Relaxed crystal structures

InCr4Se8 (F-43m), relaxed in r2SCAN:
{"group": "F-43m", "cell": {"a": 10.605}, "sites": [["In", "4a", 0, 0, 0], ["Cr", "16e", 0.3828, 0.3828, 0.3828], ["Se", "16e", 0.1397, 0.1397, 0.1397], ["Se", "16e", 0.6176, 0.6176, 0.6176]]}

Dy6In2C (Fm-3m), relaxed in r2SCAN:
{"group": "Fm-3m", "cell": {"a": 9.75}, "sites": [["Dy", "24e", 0.2454, 0, 0], ["In", "8c", 0.25, 0.25, 0.25], ["C", "4a", 0, 0, 0]]}

Ti5Co6In (Cmmm), relaxed in r2SCAN:
{"group": "Cmmm", "cell": {"a": 4.243, "b": 12.759, "c": 6.019}, "sites": [["Ti", "2a", 0, 0, 0], ["Ti", "4i", 0, 0.3326, 0], ["Ti", "4j", 0, 0.3359, 0.5], ["Co", "4l", 0, 0.5, 0.2311], ["Co", "8n", 0, 0.1738, 0.2445], ["In", "2d", 0, 0, 0.5]]}

Co6Zn5In (P2/m), relaxed in r2SCAN:
{"group": "P2/m", "cell": {"a": 4.431, "b": 5.404, "c": 6.434, "beta": 94.25}, "sites": [["Co", "2i", 0, 0.2391, 0], ["Co", "4o", 0.3321, 0.244, 0.6592], ["Zn", "1d", 0.5, 0, 0], ["Zn", "2m", 0.1652, 0, 0.332], ["Zn", "2n", 0.1587, 0.5, 0.339], ["In", "1e", 0.5, 0.5, 0]]}

PuIn2Sb (P4/mmm), relaxed in r2SCAN:
{"group": "P4/mmm", "cell": {"a": 4.573, "c": 4.893}, "sites": [["Pu", "1a", 0, 0, 0], ["In", "2e", 0, 0.5, 0.5], ["Sb", "1c", 0.5, 0.5, 0]]}

Y4Fe2InGe4 (C2/m), relaxed in r2SCAN:
{"group": "C2/m", "cell": {"a": 15.742, "b": 4.14, "c": 7.169, "beta": 105.93}, "sites": [["Y", "4i", 0.3462, 0, 0.0787], ["Y", "4i", 0.4195, 0, 0.6372], ["Fe", "4i", 0.2265, 0, 0.598], ["In", "2a", 0, 0, 0], ["Ge", "4i", 0.0684, 0, 0.6477], ["Ge", "4i", 0.1943, 0, 0.2355]]}

Ti5Co6In (P-3m1), relaxed in r2SCAN:
{"group": "P-3m1", "cell": {"a": 4.238, "c": 10.457}, "sites": [["In", "1a", 0, 0, 0], ["Ti", "1b", 0, 0, 0.5], ["Ti", "2d", "1/3", "2/3", 0.8363], ["Ti", "2d", "1/3", "2/3", 0.3344], ["Co", "2d", "1/3", "2/3", 0.0986], ["Co", "2c", 0, 0, 0.2595], ["Co", "2d", "1/3", "2/3", 0.5845]]}

Co6InGa5 (P-3m1), relaxed in r2SCAN:
{"group": "P-3m1", "cell": {"a": 4.09, "c": 10.138}, "sites": [["In", "1a", 0, 0, 0], ["Ga", "1b", 0, 0, 0.5], ["Ga", "2d", "1/3", "2/3", 0.8257], ["Ga", "2d", "1/3", "2/3", 0.3389], ["Co", "2d", "1/3", "2/3", 0.0984], ["Co", "2c", 0, 0, 0.2601], ["Co", "2d", "1/3", "2/3", 0.5811]]}
